Relaxed structures from a DFT study of W(CO)6 adsorbed on TiN(111), with a full layer of NH in the places of the next N

They can include metastable forms and reference structures, such as a clean host or a free molecule. Learned potentials proposed many of the starting structures, and made any amorphous part.

A slab (C6H12N48O18Ti48W), relaxed in r2SCAN+rVV10 with the first 48 atoms held:
133
Lattice="10.3475 0 0 -5.1737 8.9612 0 0 0 31" pbc="T T F"
O 1.725 0 5
O 6.898 0 5
O -0.862 1.494 5
O 4.311 1.494 5
O 1.725 2.987 5
O 6.898 2.987 5
O -0.862 4.481 5
O 4.311 4.481 5
O -3.449 5.974 5
O 1.725 5.974 5
O -0.862 7.468 5
O 4.311 7.468 5
Ti 3.449 0 5.95
Ti 8.623 0 5.95
Ti 0.862 1.494 5.95
Ti 6.036 1.494 5.95
Ti -1.725 2.987 5.95
Ti 3.449 2.987 5.95
Ti 0.862 4.481 5.95
Ti 6.036 4.481 5.95
Ti -1.725 5.974 5.95
Ti 3.449 5.974 5.95
Ti -4.311 7.468 5.95
Ti 0.862 7.468 5.95
N 0 0 7.17
N 5.174 0 7.17
N 2.587 1.494 7.17
N 7.761 1.494 7.17
N 0 2.987 7.17
N 5.174 2.987 7.17
N -2.587 4.481 7.17
N 2.587 4.481 7.17
N 0 5.974 7.17
N 5.174 5.974 7.17
N -2.587 7.468 7.17
N 2.587 7.468 7.17
Ti 1.725 0 8.389
Ti 6.898 0 8.389
Ti -0.862 1.494 8.389
Ti 4.311 1.494 8.389
Ti 1.725 2.987 8.389
Ti 6.898 2.987 8.389
Ti -0.862 4.481 8.389
Ti 4.311 4.481 8.389
Ti -3.449 5.974 8.389
Ti 1.725 5.974 8.389
Ti -0.862 7.468 8.389
Ti 4.311 7.468 8.389
N 3.449 0 9.61
N 8.623 0.001 9.61
N 0.862 1.494 9.61
N 6.036 1.494 9.61
N -1.725 2.988 9.611
N 3.45 2.988 9.61
N 0.862 4.481 9.61
N 6.037 4.481 9.611
N -1.725 5.974 9.611
N 3.45 5.974 9.61
N -4.311 7.468 9.61
N 0.862 7.468 9.61
Ti 0.001 0.001 10.833
Ti 5.174 0.002 10.833
Ti 2.587 1.495 10.832
Ti 7.761 1.495 10.835
Ti 0 2.989 10.835
Ti 5.174 2.988 10.835
Ti -2.586 4.481 10.837
Ti 2.587 4.481 10.833
Ti 0 5.975 10.835
Ti 5.175 5.975 10.835
Ti -2.587 7.468 10.835
Ti 2.587 7.469 10.832
N -0.862 1.494 12.05
N 4.312 4.481 12.05
N -0.862 7.468 12.05
N 1.724 0 12.05
N 6.898 0.001 12.05
N 4.312 1.494 12.05
N 1.725 2.988 12.05
N 6.898 2.987 12.053
N -0.861 4.481 12.053
N -3.449 5.975 12.053
N 1.725 5.974 12.05
N 4.312 7.469 12.05
Ti 3.453 0.005 13.282
Ti 8.626 0.003 13.283
Ti 0.865 1.496 13.282
Ti 6.039 1.498 13.29
Ti -1.722 2.991 13.288
Ti 3.45 2.991 13.283
Ti 0.864 4.484 13.29
Ti 6.038 4.485 13.288
Ti -1.722 5.978 13.288
Ti 3.45 5.978 13.282
Ti -4.309 7.471 13.289
Ti 0.865 7.473 13.282
N 0 0.003 14.355
N 5.173 0 14.355
N 2.587 1.495 14.353
N 7.761 1.493 14.352
N 0.002 2.987 14.352
N 5.173 2.987 14.352
N -2.586 4.482 14.362
N 2.589 4.482 14.355
N 0.002 5.976 14.352
N 5.173 5.976 14.352
N -2.587 7.47 14.352
N 2.587 7.469 14.353
H 10.333 0.009 15.37
H 2.582 1.485 15.367
H 7.777 1.469 15.366
H -0.001 2.951 15.365
H 5.144 2.989 15.366
H 2.602 4.474 15.37
H 7.756 4.474 15.379
H 0.001 5.994 15.365
H 5.141 5.957 15.364
H -2.571 7.479 15.365
H 2.582 7.459 15.367
H -0.015 8.935 15.37
O -1.242 2.172 17.324
O 5.066 4.502 17.319
O -1.234 6.839 17.306
C -1.735 3.031 17.903
C 6.056 4.508 17.899
C -1.731 5.985 17.89
W -2.585 4.514 19.026
C 6.927 3.077 20.227
C -0.912 4.522 20.212
C -3.418 5.97 20.206
O 6.459 2.276 20.896
O 0.021 4.527 20.873
O -3.882 6.782 20.864

A slab (C6H12N48O18Ti48W), relaxed in r2SCAN+rVV10 with the first 48 atoms held:
133
Lattice="10.3475 0 0 -5.1737 8.9612 0 0 0 31" pbc="T T F"
O 1.725 0 5
O 6.898 0 5
O -0.862 1.494 5
O 4.311 1.494 5
O 1.725 2.987 5
O 6.898 2.987 5
O -0.862 4.481 5
O 4.311 4.481 5
O -3.449 5.974 5
O 1.725 5.974 5
O -0.862 7.468 5
O 4.311 7.468 5
Ti 3.449 0 5.95
Ti 8.623 0 5.95
Ti 0.862 1.494 5.95
Ti 6.036 1.494 5.95
Ti -1.725 2.987 5.95
Ti 3.449 2.987 5.95
Ti 0.862 4.481 5.95
Ti 6.036 4.481 5.95
Ti -1.725 5.974 5.95
Ti 3.449 5.974 5.95
Ti -4.311 7.468 5.95
Ti 0.862 7.468 5.95
N 0 0 7.17
N 5.174 0 7.17
N 2.587 1.494 7.17
N 7.761 1.494 7.17
N 0 2.987 7.17
N 5.174 2.987 7.17
N -2.587 4.481 7.17
N 2.587 4.481 7.17
N 0 5.974 7.17
N 5.174 5.974 7.17
N -2.587 7.468 7.17
N 2.587 7.468 7.17
Ti 1.725 0 8.389
Ti 6.898 0 8.389
Ti -0.862 1.494 8.389
Ti 4.311 1.494 8.389
Ti 1.725 2.987 8.389
Ti 6.898 2.987 8.389
Ti -0.862 4.481 8.389
Ti 4.311 4.481 8.389
Ti -3.449 5.974 8.389
Ti 1.725 5.974 8.389
Ti -0.862 7.468 8.389
Ti 4.311 7.468 8.389
N 3.449 0 9.61
N 8.623 0 9.61
N 0.863 1.494 9.611
N 6.036 1.494 9.611
N -1.724 2.987 9.61
N 3.449 2.987 9.61
N 0.863 4.481 9.611
N 6.036 4.481 9.61
N -1.724 5.974 9.611
N 3.449 5.974 9.611
N -4.311 7.468 9.61
N 0.862 7.468 9.611
Ti 0.001 0.001 10.834
Ti 5.174 0.001 10.834
Ti 2.588 1.495 10.834
Ti 7.762 1.495 10.835
Ti 0 2.988 10.834
Ti 5.174 2.989 10.834
Ti -2.587 4.481 10.833
Ti 2.587 4.481 10.834
Ti 0.001 5.975 10.835
Ti 5.175 5.975 10.833
Ti -2.587 7.469 10.834
Ti 2.587 7.469 10.835
N 1.724 0 12.051
N 6.898 0 12.051
N -0.862 1.495 12.052
N 4.311 1.494 12.051
N 1.725 2.987 12.052
N 6.899 2.989 12.051
N -0.862 4.481 12.051
N 4.313 4.481 12.051
N -3.45 5.974 12.051
N 1.725 5.975 12.051
N -0.862 7.468 12.051
N 4.312 7.469 12.05
Ti 3.449 0.002 13.286
Ti 8.624 0.007 13.286
Ti 0.864 1.498 13.285
Ti 6.038 1.498 13.282
Ti -1.722 2.993 13.287
Ti 3.453 2.99 13.287
Ti 0.868 4.484 13.287
Ti 6.038 4.485 13.289
Ti -1.723 5.978 13.282
Ti 3.452 5.978 13.282
Ti -4.311 7.471 13.286
Ti 0.865 7.472 13.29
N -2.588 7.469 14.35
N -0.001 0.001 14.355
N 5.172 0 14.353
N 2.588 1.494 14.355
N 7.762 1.496 14.351
N 0.001 2.989 14.356
N 5.174 2.987 14.356
N -2.586 4.482 14.356
N 2.588 4.48 14.351
N 0.002 5.975 14.354
N 5.173 5.976 14.356
N 2.587 7.471 14.353
H 5.158 0.007 15.367
H 2.582 1.488 15.37
H 7.732 1.504 15.364
H -0.007 2.979 15.37
H 5.186 2.966 15.37
H -2.59 4.493 15.371
H 2.608 4.485 15.364
H -0.015 5.95 15.367
H 5.151 5.959 15.37
H -2.598 7.431 15.363
H 2.603 7.457 15.367
H 5.17 8.951 15.37
O 6.356 1.198 17.337
O -1.675 6.458 17.34
O 2.936 5.835 17.353
C 6.222 0.22 17.922
C 2.155 6.441 17.935
C -0.767 6.844 17.924
W 0.808 7.495 19.055
C 2.352 8.126 20.249
C -0.514 8.536 20.23
C 0.562 5.848 20.252
O 3.923 0.158 20.88
O 0.42 4.928 20.916
O 3.214 8.479 20.912

A slab (C6H12N48O18Ti48W), relaxed in rev-vdW-DF2 with the first 48 atoms held:
133
Lattice="10.362 0 0 -5.181 8.9737 0 0 0 31.0434" pbc="T T F"
O 1.727 0 5.007
O 6.908 0 5.007
O -0.863 1.496 5.007
O 4.317 1.496 5.007
O 1.727 2.991 5.007
O 6.908 2.991 5.007
O -0.863 4.487 5.007
O 4.317 4.487 5.007
O -3.454 5.982 5.007
O 1.727 5.982 5.007
O -0.863 7.479 5.007
O 4.317 7.479 5.007
Ti 3.454 0 5.958
Ti 8.635 0 5.958
Ti 0.863 1.496 5.958
Ti 6.045 1.496 5.958
Ti -1.727 2.991 5.958
Ti 3.454 2.991 5.958
Ti 0.863 4.487 5.958
Ti 6.045 4.487 5.958
Ti -1.727 5.982 5.958
Ti 3.454 5.982 5.958
Ti -4.317 7.479 5.958
Ti 0.863 7.479 5.958
N 0 0 7.18
N 5.181 0 7.18
N 2.591 1.496 7.18
N 7.772 1.496 7.18
N 0 2.991 7.18
N 5.181 2.991 7.18
N -2.591 4.487 7.18
N 2.591 4.487 7.18
N 0 5.982 7.18
N 5.181 5.982 7.18
N -2.591 7.479 7.18
N 2.591 7.479 7.18
Ti 1.727 0 8.401
Ti 6.908 0 8.401
Ti -0.863 1.496 8.401
Ti 4.317 1.496 8.401
Ti 1.727 2.991 8.401
Ti 6.908 2.991 8.401
Ti -0.863 4.487 8.401
Ti 4.317 4.487 8.401
Ti -3.454 5.982 8.401
Ti 1.727 5.982 8.401
Ti -0.863 7.479 8.401
Ti 4.317 7.479 8.401
N 3.454 0.001 9.623
N 8.635 0.001 9.623
N 0.864 1.496 9.623
N 6.045 1.497 9.623
N -1.727 2.992 9.624
N 3.454 2.992 9.623
N 0.864 4.488 9.623
N 6.045 4.487 9.624
N -1.727 5.983 9.624
N 3.454 5.983 9.623
N -4.317 7.479 9.623
N 0.863 7.479 9.623
Ti 0.001 0.002 10.849
Ti 5.182 0.002 10.849
Ti 2.591 1.498 10.848
Ti 2.591 4.489 10.849
Ti 2.591 7.48 10.848
Ti 7.772 1.497 10.851
Ti 0.001 2.993 10.851
Ti 5.182 2.993 10.851
Ti -2.59 4.489 10.852
Ti 0.001 5.984 10.851
Ti 5.182 5.985 10.85
Ti -2.59 7.48 10.85
N 1.727 0.001 12.066
N 6.908 0.002 12.067
N -0.863 1.497 12.066
N 4.319 1.497 12.067
N 1.728 2.993 12.067
N 6.908 2.992 12.069
N -0.862 4.488 12.069
N 4.318 4.488 12.066
N -3.454 5.984 12.069
N 1.727 5.983 12.066
N -0.863 7.479 12.066
N 4.318 7.48 12.066
Ti 3.457 0.005 13.297
Ti 8.638 0.003 13.298
Ti 0.866 1.498 13.298
Ti 6.047 1.5 13.306
Ti -1.725 2.995 13.302
Ti 3.455 2.995 13.298
Ti 0.864 4.49 13.305
Ti 6.046 4.491 13.302
Ti -1.725 5.987 13.302
Ti 3.454 5.986 13.297
Ti -4.315 7.481 13.305
Ti 0.866 7.484 13.297
N 0 0.002 14.381
N 5.181 0 14.381
N 2.591 1.497 14.379
N 7.773 1.496 14.379
N 0.001 2.992 14.378
N 5.18 2.993 14.38
N -2.59 4.489 14.384
N 2.592 4.489 14.381
N 0.001 5.985 14.379
N 5.18 5.984 14.377
N -2.59 7.481 14.378
N 2.591 7.479 14.379
H 10.351 0.007 15.405
H 2.587 1.489 15.403
H 7.792 1.477 15.402
H -0.003 2.956 15.4
H 5.154 2.999 15.403
H 2.603 4.482 15.405
H 7.767 4.482 15.409
H 0.002 6.005 15.402
H 5.148 5.965 15.399
H -2.572 7.493 15.4
H 2.587 7.471 15.403
H -0.013 8.953 15.405
O -1.248 2.273 17.444
O 5.097 4.596 17.438
O -1.22 6.924 17.43
C 6.081 4.604 18.045
C -1.719 6.077 18.039
C -1.734 3.129 18.051
W -2.579 4.612 19.188
C 6.94 3.172 20.392
C -0.903 4.615 20.383
C -3.415 6.077 20.367
O -3.883 6.898 21.026
O 6.466 2.367 21.066
O 0.035 4.616 21.051

A slab (C6H12N48O18Ti48W), relaxed in vdW-DF2 with the first 48 atoms held:
133
Lattice="10.6041 0 0 -5.3021 9.1834 0 0 0 31.7688" pbc="T T F"
O 1.768 0 5.124
O 7.069 0 5.124
O -0.883 1.531 5.124
O 4.418 1.531 5.124
O 1.768 3.061 5.124
O 7.069 3.061 5.124
O -0.883 4.592 5.124
O 4.418 4.592 5.124
O -3.535 6.122 5.124
O 1.768 6.122 5.124
O -0.883 7.653 5.124
O 4.418 7.653 5.124
Ti 3.534 0 6.098
Ti 8.837 0 6.098
Ti 0.883 1.531 6.098
Ti 6.186 1.531 6.098
Ti -1.768 3.061 6.098
Ti 3.534 3.061 6.098
Ti 0.883 4.592 6.098
Ti 6.186 4.592 6.098
Ti -1.768 6.122 6.098
Ti 3.534 6.122 6.098
Ti -4.418 7.653 6.098
Ti 0.883 7.653 6.098
N 0 0 7.348
N 5.302 0 7.348
N 2.651 1.531 7.348
N 7.953 1.531 7.348
N 0 3.061 7.348
N 5.302 3.061 7.348
N -2.651 4.592 7.348
N 2.651 4.592 7.348
N 0 6.122 7.348
N 5.302 6.122 7.348
N -2.651 7.653 7.348
N 2.651 7.653 7.348
Ti 1.768 0 8.597
Ti 7.069 0 8.597
Ti -0.883 1.531 8.597
Ti 4.418 1.531 8.597
Ti 1.768 3.061 8.597
Ti 7.069 3.061 8.597
Ti -0.883 4.592 8.597
Ti 4.418 4.592 8.597
Ti -3.535 6.122 8.597
Ti 1.768 6.122 8.597
Ti -0.883 7.653 8.597
Ti 4.418 7.653 8.597
N 3.535 0 9.847
N 8.837 0.001 9.847
N 0.884 1.531 9.847
N 6.186 1.531 9.847
N -1.767 3.062 9.848
N 3.535 3.062 9.847
N 0.884 4.592 9.847
N 6.186 4.592 9.848
N -1.767 6.122 9.848
N 3.535 6.123 9.847
N -4.418 7.653 9.847
N 0.884 7.653 9.847
Ti 0.001 0.001 11.101
Ti 5.303 0.002 11.101
Ti 2.652 1.532 11.1
Ti 7.953 1.532 11.103
Ti 0.001 3.063 11.103
Ti 5.303 3.062 11.103
Ti -2.65 4.593 11.104
Ti 2.651 4.593 11.101
Ti 0.001 6.124 11.103
Ti 5.303 6.125 11.103
Ti -2.651 7.654 11.103
Ti 2.652 7.654 11.099
N 1.767 0 12.345
N 7.069 0.001 12.345
N -0.883 1.531 12.344
N 4.419 1.531 12.345
N 1.768 3.062 12.345
N 7.069 3.061 12.348
N -0.883 4.592 12.348
N 4.418 4.592 12.344
N -3.535 6.124 12.347
N 1.768 6.122 12.345
N -0.884 7.654 12.344
N 4.419 7.654 12.345
Ti 3.538 0.005 13.612
Ti 8.84 0.002 13.613
Ti 0.886 1.532 13.612
Ti 6.188 1.536 13.623
Ti -1.766 3.065 13.616
Ti 3.535 3.065 13.613
Ti 0.884 4.595 13.623
Ti 6.188 4.595 13.616
Ti -1.766 6.126 13.616
Ti 3.535 6.125 13.612
Ti -4.416 7.655 13.622
Ti 0.886 7.658 13.613
N -0.001 0.002 14.695
N 5.301 -0.001 14.695
N 2.651 1.531 14.692
N 7.954 1.53 14.692
N 0.001 3.061 14.691
N 5.301 3.062 14.692
N -2.651 4.593 14.697
N 2.653 4.593 14.695
N 0.001 6.124 14.692
N 5.301 6.123 14.691
N -2.651 7.655 14.691
N 2.651 7.654 14.692
H 10.594 0.01 15.714
H 2.648 1.526 15.712
H 7.975 1.513 15.71
H -0.002 3.029 15.71
H 5.275 3.072 15.711
H 2.665 4.589 15.714
H 7.95 4.588 15.717
H -0.002 6.147 15.71
H 5.274 6.105 15.709
H 2.649 7.649 15.712
H -2.629 7.665 15.71
H -0.011 9.165 15.714
O -1.307 2.274 17.733
O 5.235 4.633 17.747
O -1.302 6.97 17.747
C -1.794 3.121 18.351
C 6.215 4.628 18.363
C -1.791 6.122 18.363
W -2.655 4.618 19.532
C 7.094 3.13 20.743
C -0.939 4.611 20.744
C -3.503 6.094 20.763
O 6.623 2.313 21.407
O 0.004 4.609 21.409
O -3.968 6.904 21.44
